Relaxed surfaces of HgSe4Ta28Te4 (I4/mmm)

Miller indices refer to the conventional cell with roughly a = 3.4 Å, c = 127.4 Å. A slab's termination, or an adsorbate's site, needn't be the most stable one. Unless it was free, the lattice is the bulk crystal's, which may come from another functional.

A (001) slab (1 Hg, 4 Se, 28 Ta and 4 Te atoms), relaxed in r2SCAN+rVV10 with the first 31 atoms held:
37
Lattice="3.3684 0 0 0 3.3684 0 0 0 76.3873" pbc="T T F"
Ta 1.684 1.684 12.974
Ta 0 0 14.54
Ta 1.684 1.684 16.172
Ta 0 0 17.8
Ta 1.684 1.684 19.367
Ta 0 0 20.991
Se 1.684 1.684 22.215
Te 0 0 25.255
Ta 1.684 1.684 26.808
Ta 0 0 28.364
Ta 1.684 1.684 29.947
Ta 0 0 31.559
Ta 1.684 1.684 33.174
Ta 0 0 34.755
Ta 1.684 1.684 36.307
Te 0 0 37.891
Te 1.684 1.684 41.17
Ta 0 0 42.754
Ta 1.684 1.684 44.306
Ta 0 0 45.888
Ta 1.684 1.684 47.503
Ta 0 0 49.114
Ta 1.684 1.684 50.697
Ta 0 0 52.254
Te 1.684 1.684 53.807
Se 0 0 56.846
Ta 1.684 1.684 58.07
Ta 0 0 59.694
Ta 1.684 1.684 61.262
Ta 0 0 62.89
Ta 1.684 1.684 64.521
Hg 0 0 7.499
Se 1.684 1.684 10.123
Ta 0 0 11.348
Ta 0 0 66.089
Ta 1.684 1.684 67.704
Se 0 0 68.941

A (116) slab (5 Hg, 20 Se, 140 Ta and 20 Te atoms), relaxed in r2SCAN+rVV10:
185
Lattice="4.7637 0 0 0 64.5582 0 0 0 27.6373" pbc="T T F"
Se 0 49.63 7.081
Te 0 34.218 7.185
Te 0 18.126 7.665
Ta 2.382 50.526 7.789
Ta 0 52.113 7.966
Ta 2.382 53.508 8.235
Ta 2.382 35.181 8.287
Ta 0 55.089 8.438
Se 0 60.72 8.393
Ta 0 36.666 8.59
Ta 2.382 56.67 8.601
Te 0 45.351 8.706
Ta 0 58.092 8.656
Ta 2.382 19.086 8.771
Ta 2.382 38.068 8.914
Ta 2.382 59.684 8.858
Se 0 2.37 9.011
Hg 2.382 63.739 9.015
Ta 0 20.572 9.072
Ta 0 39.612 9.117
Te 0 29.26 9.182
Ta 2.382 41.155 9.335
Ta 2.382 21.976 9.394
Ta 0 42.598 9.393
Ta 2.382 44.107 9.499
Ta 0 23.523 9.595
Ta 2.382 3.28 9.693
Se 2.382 48.729 9.719
Ta 2.382 25.066 9.81
Ta 0 4.878 9.852
Ta 0 26.509 9.866
Ta 0 49.951 9.895
Ta 2.382 28.018 9.974
Ta 2.382 6.277 10.119
Te 2.382 33.01 10.109
Ta 2.382 51.588 10.222
Ta 0 7.868 10.321
Se 0 13.508 10.264
Ta 0 34.531 10.414
Ta 2.382 9.461 10.49
Ta 0 10.886 10.548
Ta 0 53.198 10.486
Te 2.382 16.912 10.59
Ta 2.382 12.479 10.749
Ta 2.382 54.828 10.651
Ta 2.382 36.075 10.84
Ta 0 18.434 10.892
Ta 0 56.451 10.862
Ta 2.382 58.076 10.974
Ta 0 59.755 11.039
Ta 0 37.68 11.156
Se 2.382 60.955 11.164
Hg 0 63.518 11.243
Ta 2.382 19.985 11.321
Ta 2.382 39.301 11.386
Ta 0 21.594 11.632
Ta 0 40.926 11.594
Se 2.382 1.516 11.652
Ta 2.382 42.551 11.723
Ta 0 44.154 11.73
Ta 0 2.716 11.802
Te 2.382 45.667 11.844
Ta 2.382 23.215 11.862
Ta 2.382 4.369 12.111
Ta 0 24.842 12.07
Se 0 48.441 12.139
Ta 2.382 26.467 12.197
Ta 0 28.064 12.2
Te 2.382 29.593 12.318
Ta 2.382 49.587 12.284
Ta 0 5.981 12.365
Ta 2.382 7.611 12.526
Ta 0 51.23 12.488
Ta 0 9.24 12.741
Te 0 32.655 12.709
Ta 2.382 52.863 12.681
Ta 2.382 10.865 12.863
Ta 0 12.539 12.941
Ta 2.382 34.093 12.911
Ta 0 54.568 12.88
Se 2.382 13.737 13.053
Ta 0 35.657 13.125
Ta 2.382 56.277 13.077
Te 0 16.563 13.181
Ta 2.382 37.287 13.347
Ta 0 57.908 13.262
Ta 2.382 17.998 13.386
Ta 2.382 59.542 13.445
Ta 0 19.573 13.601
Ta 0 39.002 13.581
Se 0 60.709 13.577
Ta 2.382 21.207 13.823
Ta 2.382 40.715 13.814
Hg 2.382 63.24 13.819
Ta 0 42.349 14.036
Se 0 1.213 14.06
Ta 0 22.92 14.056
Ta 2.382 2.38 14.193
Ta 2.382 24.634 14.29
Ta 2.382 43.924 14.251
Ta 0 4.014 14.375
Ta 0 26.264 14.512
Te 0 45.359 14.456
Ta 2.382 5.645 14.561
Se 2.382 48.185 14.584
Ta 2.382 27.828 14.727
Ta 0 49.383 14.696
Ta 0 7.354 14.757
Ta 2.382 51.056 14.774
Te 0 29.267 14.928
Ta 0 52.682 14.896
Ta 2.382 9.059 14.956
Ta 0 10.692 15.149
Ta 2.382 54.311 15.111
Te 2.382 32.329 15.32
Ta 0 55.941 15.273
Ta 2.382 12.334 15.353
Ta 0 33.858 15.438
Ta 2.382 35.454 15.441
Se 0 13.481 15.499
Ta 2.382 57.553 15.526
Ta 0 37.08 15.568
Te 2.382 16.255 15.793
Ta 2.382 38.706 15.776
Ta 0 59.205 15.835
Ta 0 17.768 15.907
Ta 2.382 19.371 15.914
Ta 0 20.996 16.044
Ta 0 40.328 16.005
Se 2.382 60.406 15.986
Ta 2.382 22.621 16.251
Ta 2.382 41.936 16.316
Hg 0 62.962 16.394
Se 2.382 0.967 16.473
Ta 0 24.242 16.482
Ta 0 2.167 16.598
Ta 2.382 3.846 16.663
Ta 0 43.488 16.745
Ta 0 5.471 16.775
Ta 2.382 25.847 16.797
Ta 2.382 49.442 16.888
Ta 2.382 7.094 16.986
Te 2.382 45.01 17.048
Ta 0 51.036 17.089
Ta 2.382 52.461 17.147
Ta 0 8.724 17.152
Ta 0 27.391 17.224
Ta 0 54.054 17.317
Ta 2.382 10.334 17.416
Se 0 48.414 17.373
Te 2.382 28.912 17.528
Ta 2.382 55.644 17.518
Ta 0 11.971 17.742
Ta 2.382 33.904 17.663
Ta 0 35.413 17.771
Ta 2.382 36.856 17.828
Ta 0 57.044 17.786
Se 2.382 13.193 17.918
Ta 2.382 58.642 17.944
Ta 0 38.399 18.042
Ta 2.382 17.815 18.138
Ta 0 19.324 18.244
Ta 2.382 39.946 18.244
Ta 2.382 20.767 18.302
Ta 0 22.31 18.52
Te 0 32.661 18.456
Ta 0 41.35 18.565
Se 0 59.552 18.626
Hg 2.382 62.741 18.622
Ta 2.382 23.854 18.723
Ta 2.382 2.238 18.779
Te 0 16.571 18.931
Ta 2.382 42.836 18.867
Ta 0 3.83 18.982
Ta 2.382 5.252 19.037
Ta 0 25.256 19.047
Se 0 1.202 19.244
Ta 0 6.833 19.199
Ta 2.382 26.74 19.35
Ta 2.382 8.414 19.402
Ta 0 9.809 19.671
Ta 2.382 11.396 19.848
Te 0 43.796 19.972
Te 0 27.704 20.453
Se 0 12.292 20.556

A (001) slab (1 Hg, 4 Se, 28 Ta and 4 Te atoms), relaxed in r2SCAN+rVV10 with the first 31 atoms held:
37
Lattice="3.3684 0 0 0 3.3684 0 0 0 76.0219" pbc="T T F"
Ta 1.684 1.684 11.865
Ta 0 0 13.493
Ta 1.684 1.684 15.125
Ta 0 0 16.691
Ta 1.684 1.684 18.319
Se 0 0 19.541
Hg 1.684 1.684 22.215
Se 0 0 24.889
Ta 1.684 1.684 26.111
Ta 0 0 27.74
Ta 1.684 1.684 29.305
Ta 0 0 30.937
Ta 1.684 1.684 32.565
Ta 0 0 34.132
Ta 1.684 1.684 35.756
Se 0 0 36.98
Te 1.684 1.684 40.02
Ta 0 0 41.573
Ta 1.684 1.684 43.129
Ta 0 0 44.712
Ta 1.684 1.684 46.324
Ta 0 0 47.939
Ta 1.684 1.684 49.52
Ta 0 0 51.072
Te 1.684 1.684 52.656
Te 0 0 55.936
Ta 1.684 1.684 57.519
Ta 0 0 59.071
Ta 1.684 1.684 60.653
Ta 0 0 62.268
Ta 1.684 1.684 63.879
Se 0 0 7.445
Ta 1.684 1.684 8.683
Ta 0 0 10.298
Ta 0 0 65.473
Ta 1.684 1.684 67.018
Te 0 0 68.61

A (001) slab (1 Hg, 4 Se, 28 Ta and 4 Te atoms), relaxed in r2SCAN+rVV10:
37
Lattice="3.3684 0 0 0 3.3684 0 0 0 75.782" pbc="T T F"
Te 0 0 7.364
Ta 1.684 1.684 8.957
Ta 0 0 10.503
Ta 1.684 1.684 12.095
Ta 0 0 13.712
Ta 1.684 1.684 15.327
Ta 0 0 16.919
Ta 1.684 1.684 18.473
Te 0 0 20.035
Se 1.684 1.684 23.109
Ta 0 0 24.339
Ta 1.684 1.684 25.961
Ta 0 0 27.528
Ta 1.684 1.684 29.157
Ta 0 0 30.787
Ta 1.684 1.684 32.353
Ta 0 0 33.98
Se 1.684 1.684 35.205
Hg 0 0 37.891
Se 1.684 1.684 40.577
Ta 0 0 41.802
Ta 1.684 1.684 43.429
Ta 0 0 44.995
Ta 1.684 1.684 46.625
Ta 0 0 48.254
Ta 1.684 1.684 49.821
Ta 0 0 51.443
Se 1.684 1.684 52.673
Te 0 0 55.747
Ta 1.684 1.684 57.309
Ta 0 0 58.863
Ta 1.684 1.684 60.455
Ta 0 0 62.07
Ta 1.684 1.684 63.687
Ta 0 0 65.279
Ta 1.684 1.684 66.825
Te 0 0 68.418

A (110) slab (5 Hg, 20 Se, 140 Ta and 20 Te atoms), relaxed in r2SCAN+rVV10:
185
Lattice="4.7637 0 0 -2.3818 64.1615 0 0 0 24.4274" pbc="T T F"
Te 0 18.475 6.539
Te 0 29.727 6.534
Te 2.382 34.434 6.534
Te 2.382 45.686 6.539
Se 2.382 14.314 7.04
Se 0 49.847 7.04
Se 2.382 3.115 7.065
Se 0 61.046 7.065
Hg 0 0 7.38
Ta 2.382 19.595 7.488
Ta 2.382 28.608 7.483
Ta 0 35.553 7.483
Ta 0 44.566 7.488
Ta 0 4.096 7.641
Ta 2.382 5.701 7.618
Ta 2.382 11.738 7.62
Ta 0 13.335 7.631
Ta 0 21.108 7.582
Ta 0 27.097 7.579
Ta 2.382 37.065 7.579
Ta 2.382 43.054 7.582
Ta 2.382 50.826 7.631
Ta 0 52.424 7.62
Ta 0 58.461 7.618
Ta 2.382 60.066 7.641
Ta 0 7.121 7.724
Ta 2.382 8.716 7.742
Ta 0 10.316 7.725
Ta 2.382 22.544 7.715
Ta 0 24.103 7.709
Ta 2.382 25.662 7.713
Ta 0 38.5 7.713
Ta 2.382 40.058 7.709
Ta 0 41.618 7.715
Ta 2.382 53.846 7.725
Ta 0 55.445 7.742
Ta 2.382 57.041 7.724
Hg 2.382 0 9.613
Te 2.382 17.712 9.586
Te 2.382 30.495 9.587
Te 0 33.666 9.587
Te 0 46.449 9.586
Ta 0 19.245 9.679
Ta 0 28.956 9.679
Ta 2.382 35.205 9.679
Ta 2.382 44.916 9.679
Se 0 2.569 9.788
Ta 2.382 3.777 9.8
Ta 2.382 13.655 9.795
Se 0 14.865 9.763
Se 2.382 49.297 9.763
Ta 0 50.506 9.795
Ta 0 60.384 9.8
Se 2.382 61.593 9.788
Ta 0 5.453 9.922
Ta 0 11.984 9.921
Ta 2.382 20.839 9.895
Ta 2.382 27.372 9.891
Ta 0 36.79 9.891
Ta 0 43.323 9.895
Ta 2.382 52.177 9.921
Ta 2.382 58.708 9.922
Ta 2.382 7.081 9.992
Ta 0 8.719 9.967
Ta 2.382 10.357 9.992
Ta 0 22.469 9.985
Ta 2.382 24.106 9.996
Ta 0 25.742 9.986
Ta 2.382 38.419 9.986
Ta 0 40.056 9.996
Ta 2.382 41.692 9.985
Ta 0 53.805 9.992
Ta 2.382 55.443 9.967
Ta 0 57.081 9.992
Hg 0 0 12.214
Se 2.382 2.54 12.214
Ta 0 3.715 12.214
Ta 2.382 5.36 12.214
Ta 0 7 12.214
Ta 2.382 8.718 12.214
Ta 0 10.435 12.214
Ta 2.382 12.076 12.214
Ta 0 13.731 12.214
Se 2.382 14.882 12.214
Te 0 17.713 12.214
Ta 2.382 19.147 12.214
Ta 0 20.737 12.214
Ta 2.382 22.381 12.214
Ta 0 24.106 12.214
Ta 2.382 25.836 12.214
Ta 0 27.479 12.214
Ta 2.382 29.056 12.214
Te 0 30.51 12.214
Te 2.382 33.651 12.214
Ta 0 35.105 12.214
Ta 2.382 36.683 12.214
Ta 0 38.326 12.214
Ta 2.382 40.055 12.214
Ta 0 41.78 12.214
Ta 2.382 43.425 12.214
Ta 0 45.015 12.214
Te 2.382 46.449 12.214
Se 0 49.279 12.214
Ta 2.382 50.43 12.214
Ta 0 52.086 12.214
Ta 2.382 53.727 12.214
Ta 0 55.443 12.214
Ta 2.382 57.162 12.214
Ta 0 58.802 12.214
Ta 2.382 60.446 12.214
Se 0 61.621 12.214
Ta 2.382 7.081 14.435
Ta 2.382 10.357 14.436
Ta 0 22.469 14.442
Ta 2.382 24.106 14.431
Ta 0 25.742 14.441
Ta 2.382 38.419 14.441
Ta 0 40.056 14.431
Ta 2.382 41.692 14.442
Ta 0 53.805 14.436
Ta 0 57.081 14.435
Ta 0 5.453 14.505
Ta 0 8.719 14.461
Ta 0 11.984 14.506
Ta 2.382 20.839 14.532
Ta 2.382 27.372 14.536
Ta 0 36.79 14.536
Ta 0 43.323 14.532
Ta 2.382 52.177 14.506
Ta 2.382 55.443 14.461
Ta 2.382 58.708 14.505
Se 0 2.569 14.639
Ta 2.382 3.777 14.627
Ta 2.382 13.655 14.632
Ta 0 50.506 14.632
Ta 0 60.384 14.627
Se 2.382 61.593 14.639
Se 0 14.865 14.664
Ta 0 19.245 14.748
Ta 0 28.956 14.749
Ta 2.382 35.205 14.749
Ta 2.382 44.916 14.748
Se 2.382 49.297 14.664
Hg 2.382 0 14.814
Te 2.382 17.712 14.842
Te 2.382 30.495 14.84
Te 0 33.666 14.84
Te 0 46.449 14.842
Ta 0 7.121 16.703
Ta 2.382 8.716 16.685
Ta 0 10.316 16.703
Ta 2.382 22.544 16.712
Ta 0 24.103 16.718
Ta 2.382 25.662 16.714
Ta 0 38.5 16.714
Ta 2.382 40.058 16.718
Ta 0 41.618 16.712
Ta 2.382 53.846 16.703
Ta 0 55.445 16.685
Ta 2.382 57.041 16.703
Ta 0 4.096 16.786
Ta 2.382 5.701 16.81
Ta 2.382 11.738 16.807
Ta 0 13.335 16.796
Ta 0 21.108 16.845
Ta 0 27.097 16.849
Ta 2.382 37.065 16.849
Ta 2.382 43.054 16.845
Ta 2.382 50.826 16.796
Ta 0 52.424 16.807
Ta 0 58.461 16.81
Ta 2.382 60.066 16.786
Ta 2.382 19.595 16.94
Ta 2.382 28.608 16.944
Ta 0 35.553 16.944
Ta 0 44.566 16.94
Hg 0 0 17.047
Se 2.382 3.115 17.362
Se 2.382 14.314 17.387
Se 0 49.847 17.387
Se 0 61.046 17.362
Te 0 18.475 17.888
Te 0 29.727 17.893
Te 2.382 34.434 17.893
Te 2.382 45.686 17.888

A (112) slab (5 Hg, 20 Se, 140 Ta and 20 Te atoms), relaxed in r2SCAN+rVV10:
185
Lattice="4.7637 0 0 0 64.2057 0 0 0 26.6794" pbc="T T F"
Te 0 34.519 6.547
Te 0 45.727 7.253
Ta 2.382 35.561 7.576
Ta 0 37.063 7.769
Se 2.382 49.671 7.884
Ta 2.382 38.485 7.99
Te 0 18.462 8.1
Ta 0 40.039 8.081
Ta 0 43.034 8.133
Ta 2.382 44.548 8.128
Se 2.382 60.866 8.131
Ta 2.382 41.593 8.181
Se 2.382 2.845 8.251
Se 2.382 14.041 8.454
Ta 0 50.637 8.492
Ta 2.382 52.236 8.514
Hg 0 63.948 8.484
Ta 0 53.655 8.646
Ta 2.382 58.271 8.633
Ta 2.382 55.254 8.697
Ta 0 56.849 8.71
Ta 0 59.876 8.687
Ta 0 3.812 8.846
Te 0 29.705 8.782
Ta 2.382 5.418 8.856
Ta 0 6.835 8.991
Ta 2.382 8.43 9.043
Ta 2.382 11.453 8.982
Ta 0 13.05 9.026
Ta 0 10.03 9.058
Ta 2.382 19.519 9.117
Ta 0 21.023 9.302
Ta 2.382 22.449 9.522
Ta 0 24.008 9.61
Te 2.382 33.53 9.552
Ta 2.382 25.566 9.71
Ta 0 27.009 9.659
Ta 2.382 28.523 9.661
Ta 0 35.069 9.746
Ta 2.382 36.639 10.057
Ta 0 38.263 10.254
Ta 0 44.766 10.338
Te 2.382 46.297 10.336
Ta 2.382 39.896 10.364
Ta 0 41.531 10.452
Ta 2.382 43.163 10.459
Se 0 49.07 10.594
Ta 2.382 50.272 10.652
Hg 2.382 63.907 10.712
Ta 0 51.942 10.809
Ta 2.382 53.567 10.912
Ta 0 55.206 10.92
Ta 0 58.47 10.941
Ta 2.382 60.149 10.853
Se 0 61.355 10.866
Se 0 2.244 10.963
Ta 2.382 3.45 11
Ta 2.382 56.842 10.979
Te 2.382 17.504 11.096
Ta 0 5.123 11.155
Ta 2.382 13.326 11.192
Se 0 14.545 11.187
Ta 2.382 6.748 11.259
Ta 0 8.387 11.266
Ta 2.382 10.025 11.325
Ta 0 11.655 11.288
Ta 0 19.035 11.283
Ta 2.382 20.612 11.593
Ta 0 22.237 11.781
Ta 2.382 23.871 11.891
Ta 0 28.731 11.873
Te 2.382 30.268 11.884
Ta 0 25.508 11.98
Ta 2.382 27.138 11.989
Te 0 33.367 12.173
Ta 2.382 34.817 12.267
Ta 0 36.392 12.368
Ta 2.382 38.033 12.469
Ta 0 39.761 12.576
Ta 2.382 41.485 12.681
Ta 0 43.127 12.779
Ta 2.382 44.714 12.872
Te 0 46.148 12.961
Se 2.382 48.993 13.048
Ta 0 50.146 13.067
Ta 2.382 51.801 13.098
Ta 0 53.442 13.132
Ta 2.382 55.159 13.167
Ta 0 56.877 13.201
Ta 2.382 58.516 13.235
Ta 0 60.16 13.267
Se 2.382 61.334 13.291
Hg 0 63.852 13.34
Se 2.382 2.165 13.388
Ta 0 3.339 13.412
Ta 2.382 4.983 13.444
Ta 0 6.622 13.478
Ta 2.382 8.34 13.512
Ta 0 10.057 13.548
Ta 2.382 11.698 13.581
Ta 0 13.353 13.612
Se 2.382 14.505 13.631
Te 0 17.351 13.718
Ta 2.382 18.785 13.807
Ta 0 20.372 13.9
Ta 2.382 22.014 13.998
Ta 0 23.738 14.103
Ta 2.382 25.465 14.21
Ta 0 27.107 14.312
Ta 2.382 28.681 14.413
Te 0 30.132 14.506
Ta 2.382 36.361 14.69
Ta 0 37.991 14.7
Te 2.382 33.231 14.795
Ta 0 34.768 14.807
Ta 2.382 39.628 14.788
Ta 0 41.262 14.898
Ta 2.382 42.887 15.086
Ta 0 44.464 15.397
Ta 0 51.844 15.392
Ta 2.382 53.474 15.354
Ta 0 55.112 15.413
Ta 2.382 56.75 15.421
Se 0 48.954 15.493
Ta 2.382 50.173 15.487
Ta 0 58.375 15.525
Te 2.382 45.995 15.583
Ta 0 5.029 15.738
Ta 2.382 6.656 15.701
Ta 2.382 60.049 15.679
Se 0 61.255 15.716
Se 0 2.144 15.814
Ta 2.382 3.35 15.827
Ta 0 8.293 15.759
Ta 2.382 9.932 15.767
Ta 0 11.557 15.87
Ta 2.382 13.227 16.027
Hg 2.382 63.798 15.968
Se 0 14.428 16.085
Ta 2.382 20.336 16.22
Ta 0 21.967 16.228
Te 2.382 17.202 16.344
Ta 0 18.733 16.341
Ta 2.382 23.603 16.315
Ta 0 25.236 16.425
Ta 2.382 26.859 16.623
Ta 0 28.43 16.934
Ta 2.382 34.976 17.018
Ta 0 36.49 17.02
Ta 2.382 37.933 16.97
Te 2.382 29.969 17.127
Ta 0 39.491 17.07
Ta 2.382 41.05 17.158
Ta 0 42.476 17.377
Ta 2.382 43.98 17.562
Ta 0 53.469 17.622
Ta 2.382 55.069 17.636
Ta 0 50.449 17.654
Ta 2.382 52.046 17.697
Ta 0 56.664 17.688
Ta 2.382 58.081 17.823
Ta 0 59.687 17.833
Te 0 33.794 17.898
Ta 0 3.623 17.992
Ta 2.382 5.228 18.047
Ta 0 6.65 17.97
Ta 2.382 8.245 17.983
Ta 0 9.844 18.033
Ta 2.382 11.263 18.166
Ta 0 12.861 18.187
Se 2.382 49.458 18.226
Hg 0 63.756 18.195
Se 2.382 60.653 18.429
Se 2.382 2.633 18.549
Ta 0 20.465 18.546
Ta 2.382 21.906 18.499
Ta 2.382 18.951 18.551
Ta 0 23.46 18.598
Te 0 45.036 18.58
Ta 2.382 25.014 18.69
Se 2.382 13.827 18.796
Ta 0 26.436 18.91
Ta 2.382 27.938 19.103
Te 0 17.772 19.427
Te 0 28.98 20.132

A (118) slab (5 Hg, 20 Se, 140 Ta and 20 Te atoms), relaxed in r2SCAN+rVV10 with the first 68 atoms held:
185
Lattice="4.7637 0 0 2.3818 64.865 0 0 0 26.4927" pbc="T T F"
Ta 4.764 8.838 11.139
Ta 2.382 57.651 11.163
Ta 2.382 25.959 11.273
Ta 2.382 42.078 11.259
Ta 2.382 10.389 11.369
Ta 4.764 59.262 11.402
Ta 4.764 27.495 11.501
Ta 4.764 43.618 11.487
Ta 4.764 11.995 11.608
Se 2.382 60.471 11.582
Te 2.382 29.061 11.734
Te 2.382 45.154 11.716
Se 2.382 13.205 11.787
Hg 4.764 63.116 11.975
Te 4.764 16.212 12.234
Te 4.764 32.305 12.216
Se 4.764 48.161 12.162
Ta 2.382 49.371 12.342
Se 4.764 0.896 12.367
Ta 2.382 33.872 12.448
Ta 2.382 2.104 12.547
Ta 2.382 17.749 12.462
Ta 4.764 50.978 12.58
Ta 4.764 19.288 12.691
Ta 4.764 35.407 12.676
Ta 4.764 3.715 12.786
Ta 2.382 52.528 12.81
Ta 2.382 20.854 12.923
Ta 2.382 36.971 12.908
Ta 2.382 5.264 13.016
Ta 4.764 54.139 13.05
Ta 4.764 38.569 13.146
Ta 4.764 22.448 13.16
Ta 4.764 6.878 13.256
Ta 2.382 55.753 13.289
Ta 2.382 24.045 13.397
Ta 2.382 40.163 13.382
Ta 2.382 8.489 13.495
Ta 4.764 57.301 13.519
Ta 4.764 25.61 13.629
Ta 4.764 41.729 13.615
Ta 4.764 10.039 13.725
Ta 2.382 43.268 13.843
Ta 2.382 58.912 13.759
Ta 2.382 27.145 13.857
Se 4.764 60.121 13.938
Ta 2.382 11.645 13.964
Se 4.764 12.856 14.143
Te 4.764 28.711 14.09
Te 4.764 44.805 14.072
Hg 2.382 62.766 14.331
Se 2.382 47.811 14.518
Te 2.382 15.862 14.59
Te 2.382 31.955 14.572
Se 2.382 0.546 14.724
Ta 4.764 49.022 14.698
Ta 4.764 17.399 14.818
Ta 4.764 33.522 14.804
Ta 4.764 1.754 14.903
Ta 2.382 50.628 14.936
Ta 2.382 18.938 15.047
Ta 2.382 35.057 15.032
Ta 2.382 3.366 15.142
Ta 4.764 52.178 15.167
Ta 4.764 20.504 15.279
Ta 4.764 36.621 15.264
Ta 4.764 4.914 15.372
Ta 2.382 53.789 15.406
Te 4.764 17.751 6.696
Te 4.764 33.871 6.679
Se 4.764 49.366 7.114
Se 4.764 2.112 7.337
Ta 2.382 18.712 7.795
Ta 2.382 34.831 7.78
Ta 2.382 50.246 7.83
Ta 2.382 3.005 8.041
Ta 4.764 51.839 8.013
Ta 4.764 20.196 8.092
Ta 4.764 36.314 8.078
Ta 4.764 4.595 8.217
Ta 2.382 53.229 8.301
Ta 2.382 21.607 8.4
Ta 2.382 37.726 8.385
Ta 2.382 5.987 8.503
Te 4.764 28.95 8.525
Te 4.764 45.07 8.505
Ta 4.764 54.809 8.533
Ta 4.764 23.154 8.618
Ta 4.764 39.273 8.604
Ta 4.764 7.566 8.697
Ta 2.382 56.375 8.739
Ta 2.382 40.817 8.837
Se 4.764 60.435 8.8
Ta 2.382 9.136 8.927
Ta 2.382 24.698 8.851
Ta 4.764 57.798 8.867
Ta 4.764 10.576 9.032
Se 4.764 13.209 8.99
Ta 4.764 26.152 8.991
Ta 4.764 42.27 8.975
Ta 2.382 27.678 9.218
Ta 2.382 43.796 9.197
Ta 2.382 59.395 9.173
Ta 2.382 12.16 9.38
Te 2.382 16.584 9.649
Te 2.382 32.703 9.637
Hg 2.382 63.385 9.686
Se 2.382 48.468 9.769
Ta 4.764 49.7 9.941
Se 2.382 1.226 9.979
Ta 4.764 18.113 9.955
Ta 4.764 34.234 9.951
Ta 4.764 2.448 10.152
Ta 2.382 35.762 10.341
Ta 2.382 51.315 10.279
Ta 2.382 19.644 10.356
Ta 2.382 4.071 10.487
Ta 4.764 37.342 10.649
Ta 4.764 52.897 10.565
Ta 4.764 21.222 10.664
Ta 4.764 5.658 10.763
Ta 2.382 54.478 10.765
Ta 2.382 22.794 10.89
Ta 2.382 38.913 10.875
Ta 2.382 7.236 10.964
Ta 4.764 56.051 11.018
Ta 4.764 24.362 11.119
Ta 4.764 40.481 11.103
Ta 2.382 22.092 15.442
Ta 2.382 38.21 15.427
Ta 2.382 6.522 15.548
Ta 4.764 55.368 15.556
Ta 4.764 8.101 15.749
Ta 4.764 23.662 15.667
Ta 4.764 39.781 15.653
Ta 2.382 56.955 15.827
Ta 2.382 9.69 16.026
Ta 2.382 25.247 15.966
Ta 2.382 41.364 15.951
Ta 4.764 58.588 16.155
Ta 4.764 42.898 16.348
Se 2.382 59.795 16.3
Ta 4.764 11.309 16.36
Ta 4.764 26.777 16.353
Se 2.382 12.541 16.534
Te 2.382 28.306 16.666
Te 2.382 44.426 16.654
Hg 4.764 62.457 16.72
Ta 2.382 48.855 16.925
Ta 2.382 1.598 17.131
Ta 2.382 17.203 17.109
Ta 2.382 33.32 17.087
Ta 4.764 34.835 17.348
Se 4.764 47.807 17.313
Ta 4.764 50.441 17.273
Ta 4.764 18.717 17.362
Ta 2.382 51.869 17.389
Se 4.764 0.546 17.496
Ta 4.764 3.183 17.483
Ta 2.382 20.182 17.484
Ta 2.382 36.301 17.47
Ta 2.382 4.621 17.584
Ta 4.764 53.461 17.608
Ta 4.764 21.735 17.741
Ta 4.764 37.853 17.728
Ta 4.764 6.193 17.812
Te 4.764 15.916 17.798
Te 4.764 32.034 17.777
Ta 2.382 55.061 17.831
Ta 2.382 23.285 17.929
Ta 2.382 39.403 17.914
Ta 2.382 7.775 18.009
Ta 4.764 56.451 18.093
Ta 4.764 24.7 18.23
Ta 4.764 40.818 18.216
Ta 4.764 9.167 18.292
Ta 2.382 58.047 18.267
Ta 2.382 10.759 18.473
Ta 2.382 26.182 18.526
Ta 2.382 42.301 18.511
Hg 2.382 62.007 18.862
Se 4.764 58.95 18.95
Se 4.764 11.644 19.184
Te 4.764 27.146 19.625
Te 4.764 43.266 19.608
